Relaxed structures: F-43m BeSe(110) on R-3c LaAlO3(01-12)

3 cells of BeSe(110) on 2 of LaAlO3(01-12), with [001] along [01-1-1]; the film is strained by +3.6% and −2.2% in the plane and −0.7% along its normal. The learned potential PET-MAD placed the film on the substrate, for up to three pairs of terminations. DFT then relaxed up to 6 Å on each side of the interface, with the rest of the substrate held and the rest of the film rigid, and the same atoms of each slab alone.

The interface (20 Al, 30 Be, 20 La, 60 O and 30 Se atoms), relaxed in r2SCAN+rVV10:
160
Lattice="5.3394 0 0 0 10.6992 0 0 0 50.4" pbc="T T F"
O 5.307 0.325 6.891
O 5.307 5.674 6.891
La 5.307 2.429 7.163
La 5.307 7.779 7.163
O 1.272 3.896 8.684
O 3.967 3.921 8.674
Al 5.299 5.266 8.684
O 1.272 9.245 8.684
O 3.967 9.271 8.674
Al 5.299 10.616 8.684
O 1.316 1.389 8.925
O 3.975 1.41 8.927
O 1.316 6.739 8.925
O 3.975 6.76 8.927
Al 2.634 2.71 9.008
Al 2.634 8.059 9.008
La 2.624 0.03 10.623
La 2.624 5.379 10.623
La 5.296 2.684 10.748
O 5.309 5.194 10.655
La 5.296 8.033 10.748
O 5.309 10.543 10.655
O 2.642 2.849 10.776
O 2.642 8.198 10.776
O 3.899 1.262 12.496
O 1.229 1.413 12.496
O 3.899 6.612 12.496
O 1.229 6.762 12.496
Al 5.309 0 12.603
Al 2.639 2.675 12.603
Al 5.309 5.35 12.603
Al 2.639 8.024 12.603
O 4.049 3.937 12.709
O 1.38 4.087 12.709
O 4.049 9.287 12.709
O 1.38 9.437 12.709
La 2.644 0 14.492
O 5.314 0.15 14.492
O 2.644 2.524 14.492
La 5.314 2.675 14.492
La 2.644 5.35 14.492
O 5.314 5.5 14.492
O 2.644 7.874 14.492
La 5.314 8.024 14.492
O 1.239 3.937 16.276
O 3.909 4.087 16.276
O 1.239 9.287 16.276
O 3.909 9.437 16.276
Al 5.319 0 16.382
Al 2.649 2.675 16.382
Al 5.319 5.35 16.382
Al 2.649 8.024 16.382
O 1.39 1.262 16.488
O 4.06 1.413 16.488
O 1.39 6.612 16.488
O 4.06 6.762 16.488
La 2.654 0 18.271
La 5.324 2.675 18.271
O 2.654 2.825 18.271
O 5.324 5.199 18.271
La 2.654 5.35 18.271
La 5.324 8.024 18.271
O 2.654 8.175 18.271
O 5.324 10.549 18.271
O 3.919 1.262 20.055
O 1.249 1.413 20.055
Al 2.657 2.676 20.141
O 3.919 6.612 20.055
O 1.249 6.762 20.055
Al 2.659 8.033 20.137
Al 5.331 0.003 20.168
Al 5.331 5.341 20.166
O 4.066 3.935 20.263
O 1.403 4.089 20.263
O 4.07 9.3 20.264
O 1.402 9.454 20.261
O 2.639 2.533 22.019
La 5.337 2.67 22.011
O 2.638 7.907 21.981
La 0.009 8.021 22.004
O 0.011 0.152 22.104
O 0.009 5.431 22.08
La 2.663 5.356 22.137
La 2.665 10.67 22.137
Al 2.671 2.655 23.801
Al 2.712 8.016 23.777
O 4.01 9.327 23.799
O 1.293 3.944 23.942
O 3.993 3.966 23.886
O 4.069 6.798 23.91
O 1.33 9.294 23.885
Al 5.306 5.387 24.003
O 1.374 6.72 23.975
O 1.316 1.411 24.104
O 4.037 1.448 24.079
Al 5.306 10.695 24.053
La 0.053 2.751 25.596
La 0.168 7.99 25.591
O 5.16 5.407 25.88
O 5.202 10.43 25.91
Be 4.184 5.689 26.992
Se 2.875 7.777 27.082
Be 4.353 10.289 27.106
Se 2.578 0.789 27.236
Se 2.617 4.168 27.213
Be 3.502 2.466 28.09
Be 1.558 7.803 28.914
Se 0.101 6.064 28.986
Se 0.119 9.598 28.996
Be 1.444 0.633 29.1
Se 0.088 2.478 29.104
Be 1.415 4.33 29.072
Be 4.148 6.074 30.81
Se 2.775 7.828 30.816
Be 4.139 9.582 30.816
Se 2.786 0.682 30.881
Be 4.08 2.487 30.922
Se 2.775 4.281 30.861
Be 1.451 0.695 32.654
Se 0.109 2.479 32.654
Be 1.451 4.261 32.654
Se 0.109 6.046 32.654
Be 1.451 7.828 32.654
Se 0.109 9.612 32.654
Se 2.779 0.696 34.464
Be 4.12 2.478 34.464
Se 2.779 4.263 34.464
Be 4.12 6.044 34.464
Se 2.779 7.829 34.464
Be 4.12 9.611 34.464
Be 1.451 0.695 36.274
Se 0.109 2.479 36.274
Be 1.451 4.261 36.274
Se 0.109 6.046 36.274
Be 1.451 7.828 36.274
Se 0.109 9.612 36.274
Se 2.779 0.696 38.084
Be 4.12 2.478 38.084
Se 2.779 4.263 38.084
Be 4.12 6.044 38.084
Se 2.779 7.829 38.084
Be 4.12 9.611 38.084
Be 1.444 0.695 39.87
Se 0.1 2.478 39.888
Be 1.444 4.261 39.87
Se 0.1 6.044 39.888
Be 1.444 7.827 39.87
Se 0.1 9.611 39.888
Se 2.786 0.693 41.688
Be 4.128 2.476 41.74
Se 2.786 4.259 41.688
Be 4.128 6.042 41.74
Se 2.786 7.826 41.688
Be 4.128 9.609 41.74
Be 1.077 0.69 43.036
Be 1.077 4.256 43.036
Be 1.077 7.823 43.036
Se 0.038 2.474 43.586
Se 0.038 6.04 43.586
Se 0.038 9.606 43.586

The strained slab of F-43m BeSe(110) alone (30 Be and 30 Se atoms), relaxed in r2SCAN+rVV10:
60
Lattice="5.3394 0 0 0 10.6992 0 0 0 30.24" pbc="T T F"
Se 2.722 0.7 6.893
Se 2.721 4.266 6.893
Se 2.721 7.832 6.893
Be 3.769 2.483 7.438
Be 3.769 6.049 7.438
Be 3.769 9.616 7.438
Be 1.462 0.701 8.734
Be 1.462 4.267 8.734
Be 1.462 7.833 8.734
Se 0.123 2.483 8.794
Se 0.123 6.05 8.794
Se 0.123 9.616 8.794
Se 2.773 0.701 10.594
Be 4.122 2.484 10.616
Se 2.773 4.267 10.594
Be 4.122 6.051 10.616
Se 2.773 7.834 10.594
Be 4.122 9.617 10.616
Be 1.456 0.701 12.405
Se 0.115 2.485 12.405
Be 1.456 4.267 12.405
Se 0.115 6.051 12.405
Be 1.456 7.833 12.405
Se 0.115 9.618 12.405
Se 2.785 0.702 14.216
Be 4.126 2.484 14.216
Se 2.785 4.268 14.216
Be 4.126 6.05 14.216
Se 2.785 7.835 14.216
Be 4.126 9.616 14.216
Be 1.456 0.701 16.026
Se 0.115 2.485 16.026
Be 1.456 4.267 16.026
Se 0.115 6.051 16.026
Be 1.456 7.833 16.026
Se 0.115 9.618 16.026
Se 2.785 0.702 17.836
Be 4.126 2.484 17.836
Se 2.785 4.268 17.836
Be 4.126 6.05 17.836
Se 2.785 7.835 17.836
Be 4.126 9.616 17.836
Be 1.45 0.7 19.622
Se 0.106 2.484 19.639
Be 1.45 4.266 19.622
Se 0.106 6.05 19.639
Be 1.45 7.833 19.622
Se 0.106 9.616 19.639
Se 2.792 0.699 21.44
Se 2.792 4.265 21.44
Se 2.792 7.831 21.44
Be 4.134 2.482 21.492
Be 4.134 6.048 21.492
Be 4.134 9.614 21.492
Be 1.083 0.696 22.788
Be 1.083 4.262 22.788
Be 1.083 7.829 22.788
Se 0.044 2.479 23.337
Se 0.044 6.046 23.337
Se 0.044 9.612 23.337
